Relaxed point defects in Sc6WZr2C8 (P-31m)

Each is one defect in a periodic cell, named by the atoms that it adds and removes. Nearby atoms may have rearranged, and its site needn't be the most stable one. Unless it was free, the lattice is the bulk crystal's, which may come from another functional.

One interstitial He atom (C8HeSc6WZr2), relaxed in r2SCAN with the lattice free:
18
Lattice="2.8451 4.9278 0 0 -9.8556 0 -2.8451 -4.9278 -8.0991" pbc="T T T"
C 0 -6.57 -7.991
C 0 -3.285 -7.991
He 0 0 -7.956
Sc -1.046 -8.044 -6.573
Sc -0.753 -4.928 -6.573
Sc -1.046 -1.812 -6.573
C -1.785 -9.856 -5.243
C 0.893 -1.546 -5.243
C 0.893 1.546 -5.243
W 0 0 -4.016
Zr 0 -6.57 -3.947
Zr 0 -3.285 -3.947
C -0.904 -8.29 -2.662
C -0.904 -1.566 -2.662
C 1.808 0 -2.662
Sc 0.767 -4.928 -1.348
Sc 1.039 -1.8 -1.348
Sc 1.039 1.8 -1.348
